Relaxed structures from a DFT study of the reaction O-MoCl4* + H2 → O-MoHCl3* + HCl (co-reactant's ligand exchange; following O-H* + MoCl5 → O-MoCl4* + HCl; the grafted Mo is bonded to one O of the surface) on α-cristobalite SiO2(101) with 4.9 single silanols per nm²

They can include metastable forms and reference structures, such as a clean host or a free molecule. Learned potentials proposed many of the starting structures, and made any amorphous part.

A slab (Cl4H17MoO64Si32, net moment 1 μB), relaxed in r2SCAN+rVV10 with the first 40 atoms held:
118
Lattice="12.8567 0 0 -2.0524 12.6918 0 0 0 25" pbc="T T F"
H 7.08 2.814 6
H 3.353 5.987 6
H -0.375 9.16 6
H 8.755 12.333 6
H 1.73 0.184 6.474
H 10.859 3.357 6.474
H 7.132 6.53 6.474
H 3.405 9.703 6.474
O 5.86 1.102 7.332
O 2.133 4.275 7.332
O 11.262 7.448 7.332
O 7.535 10.621 7.332
Si 6.589 2.542 7.355
Si 2.862 5.715 7.355
Si -0.866 8.888 7.355
Si 8.264 12.061 7.355
Si 2.254 0.294 7.843
O 9.266 0.518 7.774
Si 11.383 3.467 7.843
O 5.539 3.691 7.774
Si 7.656 6.64 7.843
O 1.812 6.864 7.774
Si 3.929 9.813 7.843
O 10.942 10.037 7.774
O 0 2.816 7.898
O 9.129 5.989 7.898
O 5.402 9.162 7.898
O 1.675 12.335 7.898
Si 5.232 0.017 8.345
O 2.383 1.84 8.29
Si 1.505 3.19 8.345
O 11.512 5.013 8.29
Si 10.634 6.363 8.345
O 7.785 8.186 8.29
Si 6.907 9.536 8.345
O 4.058 11.358 8.29
O 7.806 2.577 8.414
O 4.078 5.75 8.414
O 0.351 8.923 8.414
O 9.48 12.096 8.414
Si 1.648 8.063 8.848
Si 10.776 11.24 8.843
Si 9.107 1.718 8.855
O 10.408 2.675 8.863
Si 5.377 4.893 8.857
O 6.68 5.847 8.864
O 2.949 9.023 8.867
O -0.769 12.186 8.867
O 5.256 0.64 9.839
O 1.535 3.835 9.819
O 10.645 7.005 9.825
O 6.956 10.159 9.828
O 1.431 7.488 10.342
O 10.541 10.67 10.332
O 8.939 1.133 10.351
O 5.182 4.332 10.359
O 0.158 2.108 11.23
Si 4.655 0.396 11.313
Si 0.895 3.55 11.268
O 9.271 5.312 11.275
Si 10.022 6.745 11.291
O 5.507 8.494 11.259
Si 6.319 9.896 11.282
O 1.827 11.653 11.285
O -0.15 4.722 11.632
O 5.303 11.107 11.61
O 3.622 1.568 11.701
O 8.994 7.928 11.666
Si 11.074 10.839 11.844
Si 9.452 1.332 11.878
Si 5.704 4.514 11.886
Si 1.963 7.614 11.864
O -0.305 10.172 11.942
O 3.444 7.016 12.01
O 10.931 0.718 12.093
O 7.174 3.882 12.057
Si 1.216 10.534 12.25
O 9.559 2.892 12.263
O 5.815 6.07 12.307
O 2.076 9.187 12.289
O -1.595 12.386 12.268
O 5.825 0.378 12.424
Si 12.476 1.079 12.369
O 2.074 3.587 12.369
Si 8.709 4.262 12.382
O 11.222 6.772 12.375
Si 4.966 7.439 12.37
O 7.472 9.898 12.408
O 8.419 0.539 12.838
Si 3.386 2.748 12.797
O 4.678 3.714 12.85
Si -0.358 5.866 12.765
O 0.949 6.823 12.834
Si 8.805 9.067 12.812
O 10.078 10.064 12.831
Si 5.111 12.215 12.77
O -0.173 1.765 13.83
O 1.309 11.209 13.784
O 8.812 4.898 13.866
O 5.151 8.055 13.857
H 4.996 8.993 14.019
O 4.917 11.372 14.143
H 0.717 1.719 14.206
O 2.985 2.137 14.243
H 9.689 5.072 14.226
O -0.717 5.182 14.192
O 8.695 8.451 14.296
H -0.38 4.297 14.365
H 7.94 7.892 14.499
H 3.63 1.663 14.787
H 8.381 12.055 14.819
H 4.491 11.802 14.897
H 8.839 11.526 15.072
Cl -0.447 9.358 15.349
Mo 1.087 11.041 15.551
Cl 4.721 0.085 16.012
Cl -0.46 12.326 16.556
Cl 2.435 9.667 16.709

A slab (Cl4H17MoO64Si32, net moment 1 μB), relaxed in r2SCAN+rVV10 with the first 40 atoms held:
118
Lattice="12.8567 0 0 -2.0524 12.6918 0 0 0 25" pbc="T T F"
H 7.08 2.814 6
H 3.353 5.987 6
H -0.375 9.16 6
H 8.755 12.333 6
H 1.73 0.184 6.474
H 10.859 3.357 6.474
H 7.132 6.53 6.474
H 3.405 9.703 6.474
O 5.86 1.102 7.332
O 2.133 4.275 7.332
O 11.262 7.448 7.332
O 7.535 10.621 7.332
Si 6.589 2.542 7.355
Si 2.862 5.715 7.355
Si -0.866 8.888 7.355
Si 8.264 12.061 7.355
Si 2.254 0.294 7.843
O 9.266 0.518 7.774
Si 11.383 3.467 7.843
O 5.539 3.691 7.774
Si 7.656 6.64 7.843
O 1.812 6.864 7.774
Si 3.929 9.813 7.843
O 10.942 10.037 7.774
O 0 2.816 7.898
O 9.129 5.989 7.898
O 5.402 9.162 7.898
O 1.675 12.335 7.898
Si 5.232 0.017 8.345
O 2.383 1.84 8.29
Si 1.505 3.19 8.345
O 11.512 5.013 8.29
Si 10.634 6.363 8.345
O 7.785 8.186 8.29
Si 6.907 9.536 8.345
O 4.058 11.358 8.29
O 7.806 2.577 8.414
O 4.078 5.75 8.414
O 0.351 8.923 8.414
O 9.48 12.096 8.414
Si 1.648 8.063 8.848
Si 10.776 11.24 8.843
Si 9.107 1.718 8.855
O 10.408 2.675 8.863
Si 5.377 4.893 8.856
O 6.68 5.847 8.864
O 2.949 9.023 8.868
O -0.769 12.186 8.867
O 5.255 0.64 9.84
O 1.535 3.836 9.819
O 10.646 7.005 9.825
O 6.956 10.16 9.828
O 1.432 7.487 10.342
O 10.542 10.671 10.332
O 8.938 1.133 10.351
O 5.181 4.331 10.359
O 0.159 2.108 11.23
Si 4.655 0.396 11.314
Si 0.896 3.55 11.268
O 9.272 5.312 11.277
Si 10.023 6.745 11.292
O 5.505 8.495 11.258
Si 6.318 9.896 11.281
O 1.826 11.653 11.287
O -0.15 4.722 11.632
O 5.303 11.108 11.61
O 3.621 1.567 11.701
O 8.995 7.93 11.665
Si 11.073 10.84 11.845
Si 9.452 1.332 11.878
Si 5.704 4.514 11.885
Si 1.963 7.613 11.864
O -0.306 10.172 11.945
O 3.445 7.016 12.012
O 10.931 0.717 12.091
O 7.174 3.881 12.056
O 9.559 2.892 12.264
O 5.816 6.069 12.306
O 2.076 9.186 12.289
Si 1.216 10.533 12.25
O -1.596 12.387 12.27
O 5.824 0.378 12.426
Si 12.475 1.08 12.369
O 2.074 3.587 12.369
Si 8.708 4.262 12.382
O 11.223 6.773 12.375
Si 4.967 7.438 12.369
O 7.47 9.897 12.408
O 8.418 0.539 12.837
Si 3.386 2.749 12.796
O 4.678 3.715 12.849
Si -0.358 5.866 12.765
O 0.949 6.823 12.834
Si 8.804 9.068 12.812
O 10.076 10.066 12.832
Si 5.111 12.215 12.77
O -0.175 1.765 13.83
O 1.31 11.206 13.786
O 8.809 4.896 13.867
O 5.155 8.054 13.856
H 5 8.993 14.018
O 4.919 11.372 14.144
H 0.715 1.722 14.206
O 2.986 2.138 14.243
H 9.686 5.075 14.226
O -0.716 5.181 14.192
O 8.694 8.449 14.296
H -0.386 4.293 14.361
H 7.934 7.896 14.499
H 3.632 1.666 14.787
H 8.234 12.021 14.772
H 4.492 11.802 14.897
H 8.736 11.541 15.037
Cl -0.454 9.361 15.348
Mo 1.084 11.041 15.552
Cl 4.721 0.082 16.014
Cl -0.462 12.333 16.55
Cl 2.422 9.666 16.719

A slab (Cl4H17MoO64Si32, net moment 1 μB), relaxed in r2SCAN+rVV10 with the first 40 atoms held:
118
Lattice="12.8567 0 0 -2.0524 12.6918 0 0 0 25" pbc="T T F"
H 7.08 2.814 6
H 3.353 5.987 6
H -0.375 9.16 6
H 8.755 12.333 6
H 1.73 0.184 6.474
H 10.859 3.357 6.474
H 7.132 6.53 6.474
H 3.405 9.703 6.474
O 5.86 1.102 7.332
O 2.133 4.275 7.332
O 11.262 7.448 7.332
O 7.535 10.621 7.332
Si 6.589 2.542 7.355
Si 2.862 5.715 7.355
Si -0.866 8.888 7.355
Si 8.264 12.061 7.355
Si 2.254 0.294 7.843
O 9.266 0.518 7.774
Si 11.383 3.467 7.843
O 5.539 3.691 7.774
Si 7.656 6.64 7.843
O 1.812 6.864 7.774
Si 3.929 9.813 7.843
O 10.942 10.037 7.774
O 0 2.816 7.898
O 9.129 5.989 7.898
O 5.402 9.162 7.898
O 1.675 12.335 7.898
Si 5.232 0.017 8.345
O 2.383 1.84 8.29
Si 1.505 3.19 8.345
O 11.512 5.013 8.29
Si 10.634 6.363 8.345
O 7.785 8.186 8.29
Si 6.907 9.536 8.345
O 4.058 11.358 8.29
O 7.806 2.577 8.414
O 4.078 5.75 8.414
O 0.351 8.923 8.414
O 9.48 12.096 8.414
Si 1.648 8.063 8.848
Si 10.776 11.24 8.843
Si 9.108 1.718 8.855
O 10.408 2.675 8.863
Si 5.377 4.893 8.857
O 6.68 5.847 8.864
O 2.949 9.023 8.867
O -0.77 12.186 8.867
O 5.255 0.641 9.839
O 1.534 3.836 9.819
O 10.646 7.005 9.825
O 6.956 10.159 9.828
O 1.431 7.489 10.343
O 10.54 10.668 10.332
O 8.941 1.133 10.351
O 5.181 4.333 10.359
O 0.148 2.116 11.23
Si 4.649 0.397 11.311
Si 0.891 3.555 11.267
O 9.265 5.32 11.278
Si 10.021 6.75 11.291
O 5.503 8.497 11.259
Si 6.316 9.898 11.281
O 1.815 11.657 11.278
O -0.15 4.73 11.63
O 5.301 11.112 11.604
O 3.618 1.571 11.696
O 8.998 7.94 11.661
Si 11.069 10.844 11.844
Si 9.448 1.336 11.88
Si 5.701 4.517 11.887
Si 1.961 7.619 11.864
O -0.312 10.173 11.949
O 3.442 7.02 12.014
O 10.926 0.72 12.102
O 7.171 3.885 12.06
Si 1.211 10.538 12.247
O 9.556 2.897 12.259
O 5.812 6.072 12.307
O 2.073 9.193 12.286
O -1.597 12.393 12.258
O 5.815 0.373 12.426
Si 12.472 1.084 12.368
O 2.069 3.587 12.371
Si 8.705 4.266 12.383
O 11.219 6.777 12.376
Si 4.964 7.442 12.371
O 7.466 9.901 12.409
O 8.408 0.547 12.834
Si 3.382 2.75 12.795
O 4.673 3.717 12.849
Si -0.36 5.872 12.765
O 0.946 6.83 12.835
Si 8.802 9.073 12.812
O 10.067 10.081 12.837
Si 5.106 12.217 12.767
O -0.17 1.761 13.833
O 1.309 11.218 13.779
O 8.81 4.899 13.868
O 5.152 8.057 13.858
H 4.997 8.996 14.021
O 4.918 11.368 14.138
H 0.725 1.723 14.199
O 2.982 2.134 14.24
H 9.688 5.075 14.227
O -0.719 5.186 14.191
O 8.693 8.448 14.292
H -0.375 4.304 14.367
H 7.945 7.877 14.488
H 3.629 1.662 14.784
H 4.501 11.798 14.897
Cl -0.381 9.315 15.357
Mo 1.126 11.023 15.547
Cl 4.735 0.086 16.011
Cl 2.525 9.651 16.65
Cl -0.426 12.273 16.589
H 2.078 11.567 19.414
H 1.477 12.002 19.438

A slab (Cl3H16MoO64Si32, net moment 1 μB), relaxed in r2SCAN+rVV10 with the first 40 atoms held:
116
Lattice="12.8567 0 0 -2.0524 12.6918 0 0 0 25" pbc="T T F"
H 7.08 2.814 6
H 3.353 5.987 6
H -0.375 9.16 6
H 8.755 12.333 6
H 1.73 0.184 6.474
H 10.859 3.357 6.474
H 7.132 6.53 6.474
H 3.405 9.703 6.474
O 5.86 1.102 7.332
O 2.133 4.275 7.332
O 11.262 7.448 7.332
O 7.535 10.621 7.332
Si 6.589 2.542 7.355
Si 2.862 5.715 7.355
Si -0.866 8.888 7.355
Si 8.264 12.061 7.355
Si 2.254 0.294 7.843
O 9.266 0.518 7.774
Si 11.383 3.467 7.843
O 5.539 3.691 7.774
Si 7.656 6.64 7.843
O 1.812 6.864 7.774
Si 3.929 9.813 7.843
O 10.942 10.037 7.774
O 0 2.816 7.898
O 9.129 5.989 7.898
O 5.402 9.162 7.898
O 1.675 12.335 7.898
Si 5.232 0.017 8.345
O 2.383 1.84 8.29
Si 1.505 3.19 8.345
O 11.512 5.013 8.29
Si 10.634 6.363 8.345
O 7.785 8.186 8.29
Si 6.907 9.536 8.345
O 4.058 11.358 8.29
O 7.806 2.577 8.414
O 4.078 5.75 8.414
O 0.351 8.923 8.414
O 9.48 12.096 8.414
Si 1.648 8.063 8.848
Si 10.776 11.241 8.845
Si 9.105 1.718 8.852
O 10.408 2.672 8.864
Si 5.379 4.893 8.854
O 6.68 5.849 8.863
O 2.949 9.022 8.867
O -0.769 12.186 8.867
O 5.261 0.638 9.839
O 1.542 3.817 9.828
O 10.652 7.006 9.825
O 6.951 10.167 9.827
O 8.906 1.131 10.342
O 1.434 7.479 10.339
O 10.549 10.681 10.341
O 5.192 4.329 10.354
O 5.509 8.495 11.248
Si 4.654 0.401 11.311
O 0.146 2.113 11.254
Si 0.91 3.541 11.284
O 9.296 5.302 11.275
Si 10.038 6.739 11.293
Si 6.321 9.896 11.282
O 1.82 11.662 11.29
O -0.123 4.728 11.637
O 5.3 11.098 11.633
O 3.63 1.581 11.689
O 9.005 7.92 11.669
Si 9.446 1.317 11.859
Si 5.726 4.518 11.874
Si 1.971 7.617 11.857
Si 11.074 10.842 11.858
O 10.919 0.676 12.016
O 7.195 3.881 12.047
O 3.452 7.013 12.004
O -0.304 10.178 11.966
O 9.577 2.875 12.251
O 5.837 6.075 12.29
O 2.085 9.192 12.266
Si 1.222 10.537 12.259
O -1.605 12.386 12.307
O 5.823 0.383 12.425
Si 12.444 1.07 12.364
O 2.085 3.569 12.39
Si 8.732 4.248 12.375
O 11.237 6.769 12.377
Si 4.976 7.435 12.358
O 7.477 9.89 12.404
O 8.419 0.539 12.837
Si 3.416 2.751 12.802
O 4.7 3.729 12.841
Si -0.34 5.868 12.769
O 0.96 6.836 12.84
Si 8.808 9.058 12.813
O 10.077 10.061 12.841
Si 5.107 12.221 12.777
O -0.277 1.773 13.823
O 5.165 8.047 13.847
O 1.346 11.18 13.798
O 8.838 4.874 13.864
H 5.001 8.984 14.01
H 9.717 5.044 14.223
O -0.694 5.18 14.195
O 4.905 11.4 14.164
O 3.101 2.128 14.258
O 8.689 8.44 14.296
H 0.361 1.407 14.446
H -0.342 4.3 14.364
H 7.941 7.868 14.488
H 3.805 1.82 14.84
H 4.516 11.845 14.926
Mo 0.954 11.317 15.536
Cl -0.469 9.576 15.81
Cl 1.431 0.071 16.321
Cl 4.686 0.076 16.279
H 1.864 10.337 16.529

A slab (Cl3H16MoO64Si32, net moment 1 μB), relaxed in r2SCAN+rVV10 with the first 40 atoms held:
116
Lattice="12.8567 0 0 -2.0524 12.6918 0 0 0 25" pbc="T T F"
H 7.08 2.814 6
H 3.353 5.987 6
H -0.375 9.16 6
H 8.755 12.333 6
H 1.73 0.184 6.474
H 10.859 3.357 6.474
H 7.132 6.53 6.474
H 3.405 9.703 6.474
O 5.86 1.102 7.332
O 2.133 4.275 7.332
O 11.262 7.448 7.332
O 7.535 10.621 7.332
Si 6.589 2.542 7.355
Si 2.862 5.715 7.355
Si -0.866 8.888 7.355
Si 8.264 12.061 7.355
Si 2.254 0.294 7.843
O 9.266 0.518 7.774
Si 11.383 3.467 7.843
O 5.539 3.691 7.774
Si 7.656 6.64 7.843
O 1.812 6.864 7.774
Si 3.929 9.813 7.843
O 10.942 10.037 7.774
O 0 2.816 7.898
O 9.129 5.989 7.898
O 5.402 9.162 7.898
O 1.675 12.335 7.898
Si 5.232 0.017 8.345
O 2.383 1.84 8.29
Si 1.505 3.19 8.345
O 11.512 5.013 8.29
Si 10.634 6.363 8.345
O 7.785 8.186 8.29
Si 6.907 9.536 8.345
O 4.058 11.358 8.29
O 7.806 2.577 8.414
O 4.078 5.75 8.414
O 0.351 8.923 8.414
O 9.48 12.096 8.414
Si 1.649 8.064 8.85
Si 10.775 11.239 8.843
Si 9.108 1.718 8.854
O 10.408 2.675 8.863
Si 5.377 4.892 8.855
O 6.68 5.847 8.864
O 2.95 9.023 8.867
O -0.77 12.185 8.867
O 5.258 0.639 9.84
O 1.539 3.833 9.822
O 10.645 7.006 9.825
O 6.953 10.161 9.827
O 8.94 1.133 10.35
O 1.441 7.496 10.349
O 10.529 10.664 10.329
O 5.18 4.327 10.356
O 0.144 2.118 11.226
Si 4.65 0.395 11.31
Si 0.894 3.552 11.269
O 9.26 5.327 11.28
Si 10.02 6.755 11.292
O 5.504 8.505 11.268
Si 6.317 9.906 11.281
O 1.814 11.657 11.279
O -0.14 4.734 11.632
O 5.301 11.121 11.601
O 3.621 1.573 11.692
O 9 7.948 11.662
Si 11.069 10.839 11.838
Si 9.45 1.342 11.876
Si 5.705 4.514 11.88
Si 1.964 7.63 11.873
O -0.314 10.165 11.928
O 3.445 7.033 12.033
O 10.924 0.717 12.099
O 7.173 3.878 12.054
O 9.565 2.903 12.249
O -1.597 12.39 12.243
O 5.819 6.071 12.291
O 2.071 9.202 12.303
Si 1.201 10.545 12.253
O 5.813 0.374 12.43
Si 12.472 1.08 12.36
O 2.066 3.572 12.381
Si 8.706 4.267 12.38
O 11.22 6.776 12.375
Si 4.975 7.441 12.376
O 7.474 9.917 12.402
O 8.406 0.563 12.834
Si 3.39 2.746 12.794
O 4.675 3.72 12.846
Si -0.357 5.875 12.765
O 0.945 6.839 12.839
Si 8.801 9.081 12.812
O 10.076 10.078 12.842
Si 5.111 12.226 12.764
O -0.17 1.751 13.827
O 1.246 11.234 13.777
O 8.802 4.889 13.87
O 5.195 8.036 13.867
H 4.975 8.955 14.065
O 4.937 11.37 14.132
H 0.729 1.728 14.183
O 3.013 2.124 14.245
H 9.676 5.084 14.228
O -0.715 5.19 14.192
O 8.671 8.458 14.292
H -0.374 4.308 14.369
H 7.881 7.948 14.494
H 3.682 1.688 14.789
H 4.64 11.808 14.938
Mo 1.414 10.991 15.545
Cl -0.247 9.51 15.955
Cl 4.835 0.106 16.149
Cl 2.972 9.583 16.389
H 0.405 11.926 16.486

A slab (Cl3H16MoO64Si32, net moment 1 μB), relaxed in r2SCAN+rVV10 with the first 40 atoms held:
116
Lattice="12.8567 0 0 -2.0524 12.6918 0 0 0 25" pbc="T T F"
H 7.08 2.814 6
H 3.353 5.987 6
H -0.375 9.16 6
H 8.755 12.333 6
H 1.73 0.184 6.474
H 10.859 3.357 6.474
H 7.132 6.53 6.474
H 3.405 9.703 6.474
O 5.86 1.102 7.332
O 2.133 4.275 7.332
O 11.262 7.448 7.332
O 7.535 10.621 7.332
Si 6.589 2.542 7.355
Si 2.862 5.715 7.355
Si -0.866 8.888 7.355
Si 8.264 12.061 7.355
Si 2.254 0.294 7.843
O 9.266 0.518 7.774
Si 11.383 3.467 7.843
O 5.539 3.691 7.774
Si 7.656 6.64 7.843
O 1.812 6.864 7.774
Si 3.929 9.813 7.843
O 10.942 10.037 7.774
O 0 2.816 7.898
O 9.129 5.989 7.898
O 5.402 9.162 7.898
O 1.675 12.335 7.898
Si 5.232 0.017 8.345
O 2.383 1.84 8.29
Si 1.505 3.19 8.345
O 11.512 5.013 8.29
Si 10.634 6.363 8.345
O 7.785 8.186 8.29
Si 6.907 9.536 8.345
O 4.058 11.358 8.29
O 7.806 2.577 8.414
O 4.078 5.75 8.414
O 0.351 8.923 8.414
O 9.48 12.096 8.414
Si 1.649 8.063 8.849
Si 10.774 11.24 8.843
Si 9.108 1.718 8.853
O 10.408 2.675 8.863
Si 5.378 4.894 8.854
O 6.68 5.848 8.863
O 2.948 9.024 8.867
O -0.769 12.184 8.867
O 1.544 3.835 9.819
O 10.652 7.013 9.822
O 6.953 10.169 9.823
O 5.243 0.615 9.85
O 8.937 1.135 10.349
O 1.444 7.482 10.343
O 10.526 10.671 10.331
O 5.192 4.33 10.356
O 0.178 2.116 11.242
Si 4.662 0.417 11.339
Si 0.913 3.558 11.273
O 9.276 5.333 11.275
Si 10.033 6.762 11.29
O 5.492 8.533 11.268
Si 6.319 9.925 11.281
O 1.815 11.688 11.398
O -0.135 4.731 11.629
O 5.315 11.149 11.604
O 3.65 1.616 11.7
O 9.011 7.952 11.663
Si 11.077 10.837 11.836
Si 9.473 1.348 11.866
Si 5.73 4.537 11.873
Si 1.976 7.619 11.864
O -0.309 10.153 11.909
O 3.458 7.022 12.022
O 10.947 0.717 12.063
O 7.194 3.889 12.05
O 9.592 2.91 12.236
O 5.854 6.099 12.265
O 2.086 9.192 12.28
Si 1.195 10.52 12.296
O -1.579 12.384 12.258
O 5.849 0.42 12.434
Si 12.489 1.074 12.364
O 2.09 3.606 12.377
Si 8.728 4.27 12.375
O 11.234 6.781 12.373
Si 4.982 7.451 12.366
O 7.482 9.925 12.396
O 8.442 0.578 12.844
Si 3.418 2.792 12.801
Si -0.347 5.873 12.761
O 0.958 6.834 12.837
Si 8.806 9.086 12.81
O 10.086 10.078 12.846
Si 5.136 12.255 12.767
O 4.7 3.769 12.855
O -0.185 1.746 13.834
O 8.83 4.887 13.867
O 5.194 8.037 13.863
O 1.173 11.054 13.879
H 4.958 8.95 14.065
O 4.954 11.399 14.133
H 9.706 5.069 14.226
O -0.706 5.189 14.188
H 0.652 1.592 14.29
O 3.062 2.175 14.255
O 8.67 8.465 14.29
H -0.355 4.31 14.366
H 7.879 7.955 14.49
H 3.75 1.88 14.863
H 4.729 11.84 14.96
Mo 1.434 11.325 15.625
Cl 4.96 0.318 16.233
Cl 2.974 9.782 16.29
Cl -0.308 12.616 16.345
H 0.56 10.299 16.597
